Relaxed crystal structures

B6Se (R-3m), relaxed in r2SCAN+rVV10:
{"group": "R-3m", "cell": {"a": 6.095, "c": 12.349}, "sites": [["B", "18h", 0.1498, 0.8502, 0.0264], ["B", "18h", 0.102, 0.898, 0.8809], ["Se", "6c", 0, 0, 0.3806]]}

BeB5Se (C2/m), relaxed in r2SCAN+rVV10:
{"group": "C2/m", "cell": {"a": 11.143, "b": 6.131, "c": 5.376, "beta": 132.2}, "sites": [["Be", "4i", 0.186, 0, 0.078], ["Se", "4i", 0.4059, 0, 0.1884], ["B", "8j", 0.9615, 0.2217, 0.0925], ["B", "4i", 0.0198, 0, 0.3638], ["B", "8j", 0.1709, 0.1561, 0.3586]]}

B7Se3 (C2/m), relaxed in r2SCAN+rVV10:
{"group": "C2/m", "cell": {"a": 7.241, "b": 9.389, "c": 8.179, "beta": 104.51}, "sites": [["B", "4i", 0.0495, 0, 0.2163], ["B", "4i", 0.8071, 0, 0.0955], ["B", "8j", 0.9599, 0.1526, 0.0952], ["B", "8j", 0.1879, 0.0929, 0.0968], ["B", "4i", 0.5705, 0, 0.1016], ["Se", "8j", 0.4461, 0.1667, 0.2251], ["Se", "4i", 0.1497, 0, 0.467]]}

B7Se2 (C2/m), relaxed in r2SCAN+rVV10:
{"group": "C2/m", "cell": {"a": 5.024, "b": 17.663, "c": 4.901, "beta": 108.55}, "sites": [["B", "4g", 0, 0.1035, 0], ["B", "4i", 0.1696, 0, 0.5126], ["B", "4i", 0.4792, 0, 0.8253], ["B", "8j", 0.1134, 0.4197, 0.3915], ["B", "8j", 0.2436, 0.4476, 0.7556], ["Se", "8j", 0.1966, 0.1687, 0.7477]]}

B7Se2 (C2), relaxed in r2SCAN+rVV10:
{"group": "C2", "cell": {"a": 8.676, "b": 5.927, "c": 7.674, "beta": 91.14}, "sites": [["B", "4c", 0.8271, 0.1565, -0.0026], ["B", "4c", 0.8274, 0.8415, -0.0004], ["B", "4c", 0.0031, 0.2323, 0.1145], ["B", "4c", -0.0019, 0.763, 0.1133], ["B", "4c", 0.8882, 0.0057, 0.1859], ["B", "4c", 0.102, 0.9939, 0.1861], ["B", "4c", 0.7559, 0.0518, 0.3467], ["Se", "4c", 0.5217, -0.0042, 0.2757], ["Se", "4c", 0.6887, 0.3833, 0.4223]]}

B14Se2S3 (Cm), relaxed in r2SCAN+rVV10:
{"group": "Cm", "cell": {"a": 7.157, "b": 9.219, "c": 6.948, "beta": 92.26}, "sites": [["B", "2a", 0, 0, 0.2516], ["B", "2a", 0.0089, 0, 0.7512], ["B", "2a", 0.7883, 0, 0.1091], ["B", "2a", 0.2222, 0, 0.8931], ["B", "4b", 0.9404, 0.1538, 0.1116], ["B", "4b", 0.0671, 0.1578, 0.8947], ["B", "4b", 0.1689, 0.0938, 0.1156], ["B", "4b", 0.8365, 0.0949, 0.8917], ["B", "2a", 0.5507, 0, 0.124], ["B", "2a", 0.464, 0, 0.89], ["Se", "4b", 0.3968, 0.1664, 0.2643], ["S", "4b", 0.6138, 0.1644, 0.7675], ["S", "2a", 0.9123, 0, 0.4995]]}

B14Se5 (C2), relaxed in r2SCAN+rVV10:
{"group": "C2", "cell": {"a": 7.237, "b": 9.436, "c": 7.248, "beta": 91.22}, "sites": [["B", "4c", -0.0094, -0.0023, 0.2379], ["B", "4c", 0.7818, 0, 0.1032], ["B", "4c", 0.9345, 0.1518, 0.1031], ["B", "4c", 0.9342, 0.8477, 0.1042], ["B", "4c", 0.1626, 0.0917, 0.1069], ["B", "4c", 0.1627, 0.908, 0.1071], ["B", "4c", 0.5445, 0.0006, 0.1103], ["Se", "4c", 0.3881, 0.1668, 0.2452], ["Se", "4c", 0.388, 0.8345, 0.2439], ["Se", "2b", 0, 0.0651, 0.5]]}

B14Se5 (P1), relaxed in r2SCAN+rVV10:
{"group": "P1", "cell": {"a": 5.427, "b": 5.402, "c": 8.746, "alpha": 75.49, "beta": 78.74, "gamma": 66.85}, "sites": [["B", "1a", 0.324, 0.012, 0], ["B", "1a", 0.0164, 0.3289, -0.0053], ["B", "1a", 0.6651, 0.9934, -0.0047], ["B", "1a", 0.9854, 0.6676, 0], ["B", "1a", 0.206, 0.7285, 0.1045], ["B", "1a", 0.7469, 0.2097, 0.0917], ["B", "1a", 0.7924, 0.2762, 0.8888], ["B", "1a", 0.2455, 0.7915, 0.8983], ["B", "1a", 0.0649, 0.0504, 0.1658], ["B", "1a", 0.8591, 0.8527, 0.1652], ["B", "1a", 0.9192, 0.9505, 0.8266], ["B", "1a", 0.1349, 0.145, 0.8267], ["B", "1a", 0.3939, 0.1158, 0.3986], ["B", "1a", 0.7095, 0.9291, 0.7178], ["Se", "1a", 0.4789, 0.4327, 0.2383], ["Se", "1a", 0.048, 0.0883, 0.3937], ["Se", "1a", 0.7021, 0.7559, 0.3872], ["Se", "1a", 0.3761, 0.2459, 0.6234], ["Se", "1a", 0.5695, 0.6152, 0.7511]]}
